Relaxed surfaces of PdCu3 (I4/mmm)

Miller indices refer to the conventional cell with roughly a = 3.7 Å, c = 14.6 Å. A slab's termination, or an adsorbate's site, needn't be the most stable one. Unless it was free, the lattice is the bulk crystal's, which may come from another functional.

A (114) slab (30 Cu and 10 Pd atoms), relaxed in r2SCAN:
40
Lattice="5.2454 0 0 2.6227 8.9057 0 0 0 22.7636" pbc="T T F"
Pd 2.627 4.303 7.142
Pd 5.25 8.766 7.138
Cu 1.301 2.075 7.167
Cu 3.953 2.075 7.166
Cu 5.25 4.336 7.187
Cu 3.971 6.521 7.187
Cu 6.527 6.52 7.187
Cu 2.627 8.791 7.193
Cu 1.332 0.565 9.256
Cu 3.917 0.565 9.256
Cu 2.625 2.793 9.251
Pd 5.247 2.786 9.268
Cu 3.927 5.014 9.262
Cu 6.567 5.014 9.262
Pd 2.624 7.247 9.267
Cu 5.247 7.256 9.266
Pd 2.623 1.276 11.391
Cu 5.245 1.262 11.368
Cu 1.311 3.499 11.382
Cu 3.934 3.499 11.382
Cu 2.623 5.736 11.396
Pd 5.245 5.723 11.373
Cu 3.936 7.952 11.382
Cu 6.555 7.952 11.382
Cu 1.301 1.984 13.502
Cu 3.941 1.984 13.502
Pd 2.621 4.212 13.496
Cu 5.243 4.206 13.512
Cu 3.951 6.433 13.507
Cu 6.536 6.433 13.507
Cu 5.244 8.648 13.498
Pd 2.621 8.657 13.497
Cu 1.341 0.478 15.577
Cu 3.897 0.477 15.576
Cu 2.618 2.662 15.577
Pd 5.241 2.695 15.622
Cu 3.915 4.923 15.598
Cu 6.567 4.924 15.597
Cu 2.618 7.113 15.571
Pd 5.241 7.138 15.625

A (001) slab (12 Cu and 4 Pd atoms), relaxed in r2SCAN with the first 8 atoms held:
16
Lattice="3.7091 0 0 0 3.7091 0 0 0 26.8796" pbc="T T F"
Cu 1.855 0 10.739
Cu 0 1.855 10.739
Cu 0 0 12.543
Pd 1.855 1.855 12.539
Cu 1.855 0 14.337
Cu 0 1.855 14.337
Pd 0 0 16.136
Cu 1.855 1.855 16.132
Cu 1.855 0 7.169
Cu 0 1.855 7.169
Cu 0 0 8.916
Pd 1.855 1.855 8.918
Cu 1.855 0 17.956
Cu 0 1.855 17.956
Cu 1.855 1.855 19.644
Pd 0 0 19.756

A (116) slab (72 Cu and 24 Pd atoms), relaxed in r2SCAN:
96
Lattice="5.2454 0 0 0 21.3265 0 0 0 24.901" pbc="T T F"
Cu 1.312 8.254 7.274
Cu 3.933 8.254 7.274
Pd 2.623 10.424 7.597
Cu 0 10.417 7.668
Pd 2.623 21.077 7.661
Cu 0 21.176 7.748
Cu 1.295 1.906 8.092
Cu 3.95 1.906 8.092
Cu 1.273 12.559 8.062
Cu 3.972 12.559 8.062
Pd 0 4.092 8.448
Pd 0 14.762 8.439
Cu 2.623 4.097 8.511
Cu 2.623 14.764 8.496
Cu 1.331 6.26 8.821
Cu 3.914 6.26 8.821
Cu 1.33 16.915 8.914
Cu 3.916 16.915 8.914
Pd 0 19.094 9.274
Cu 2.623 19.107 9.324
Pd 0 8.421 9.401
Cu 2.623 8.466 9.366
Cu 1.319 10.642 9.816
Cu 3.927 10.642 9.816
Cu 1.322 21.282 9.838
Cu 3.923 21.282 9.838
Pd 2.623 12.836 10.234
Cu 0 12.853 10.236
Cu 0 2.183 10.259
Pd 2.623 2.175 10.275
Cu 1.3 15.034 10.648
Cu 3.946 15.034 10.648
Cu 1.294 4.368 10.654
Cu 3.951 4.368 10.654
Cu 0 6.528 11.104
Pd 2.623 6.541 11.077
Cu 0 17.222 11.099
Pd 2.623 17.224 11.121
Cu 1.32 8.737 11.595
Cu 3.926 8.737 11.595
Cu 1.3 19.396 11.551
Cu 3.946 19.396 11.551
Pd 0 0.261 12.033
Cu 2.623 0.263 12.049
Pd 0 10.928 12.011
Cu 2.623 10.934 12.044
Cu 1.307 13.115 12.437
Cu 3.939 13.115 12.437
Cu 1.307 2.445 12.464
Cu 3.939 2.445 12.464
Pd 0 4.632 12.89
Cu 2.623 4.626 12.857
Pd 0 15.299 12.868
Cu 2.623 15.297 12.852
Cu 1.32 6.823 13.306
Cu 3.926 6.823 13.306
Cu 1.3 17.49 13.35
Cu 3.946 17.49 13.35
Cu 0 9.032 13.797
Pd 2.623 9.019 13.824
Cu 0 19.664 13.802
Pd 2.623 19.663 13.78
Cu 1.294 11.192 14.247
Cu 3.951 11.192 14.247
Cu 1.3 0.526 14.253
Cu 3.946 0.526 14.253
Cu 0 13.377 14.642
Pd 2.623 13.385 14.626
Cu 0 2.707 14.665
Pd 2.623 2.724 14.667
Cu 1.319 4.918 15.085
Cu 3.927 4.918 15.085
Cu 1.322 15.605 15.063
Cu 3.923 15.605 15.063
Pd 0 7.138 15.5
Cu 2.623 7.094 15.535
Pd 0 17.793 15.627
Cu 2.623 17.779 15.577
Cu 1.33 19.971 15.987
Cu 3.916 19.971 15.987
Cu 1.331 9.3 16.08
Cu 3.914 9.3 16.08
Cu 2.623 0.796 16.405
Cu 2.623 11.463 16.39
Pd 0 0.798 16.462
Pd 0 11.467 16.453
Cu 1.273 3.001 16.839
Cu 3.972 3.001 16.839
Cu 1.295 13.654 16.809
Cu 3.95 13.654 16.809
Cu 0 5.143 17.233
Cu 0 15.71 17.153
Pd 2.623 15.809 17.24
Pd 2.623 5.136 17.304
Cu 1.312 7.305 17.627
Cu 3.933 7.305 17.627

A (112) slab (30 Cu and 10 Pd atoms), relaxed in r2SCAN with the first 16 atoms held:
40
Lattice="5.2454 0 0 0 7.66 0 0 0 25.9865" pbc="T T F"
Cu 1.311 2.932 10.836
Cu 3.934 2.932 10.836
Cu 0 0.797 11.454
Pd 2.623 0.793 11.453
Cu 1.311 6.313 12.068
Cu 3.934 6.313 12.068
Pd 0 4.173 12.684
Cu 2.623 4.169 12.683
Cu 1.311 2.034 13.3
Cu 3.934 2.034 13.3
Pd 0 7.555 13.917
Cu 2.623 7.559 13.918
Cu 1.311 5.415 14.533
Cu 3.934 5.415 14.533
Cu 0 3.271 15.147
Pd 2.623 3.275 15.148
Cu 1.388 0.389 7.31
Cu 3.857 0.389 7.31
Pd 0 5.938 7.768
Cu 2.623 5.957 7.81
Cu 1.335 3.815 8.371
Cu 3.91 3.815 8.371
Pd 0 1.728 8.959
Cu 2.623 1.739 8.977
Cu 1.298 7.208 9.629
Cu 3.948 7.208 9.629
Cu 0 5.046 10.208
Pd 2.623 5.061 10.229
Cu 1.29 1.155 15.773
Cu 3.955 1.155 15.773
Pd 2.623 6.67 16.344
Cu 0 6.657 16.375
Cu 1.316 4.504 17
Cu 3.93 4.504 17
Pd 0 2.404 17.642
Cu 2.623 2.354 17.59
Cu 1.324 0.279 18.186
Cu 3.922 0.279 18.186
Cu 2.623 5.829 18.707
Pd 0 5.81 18.76
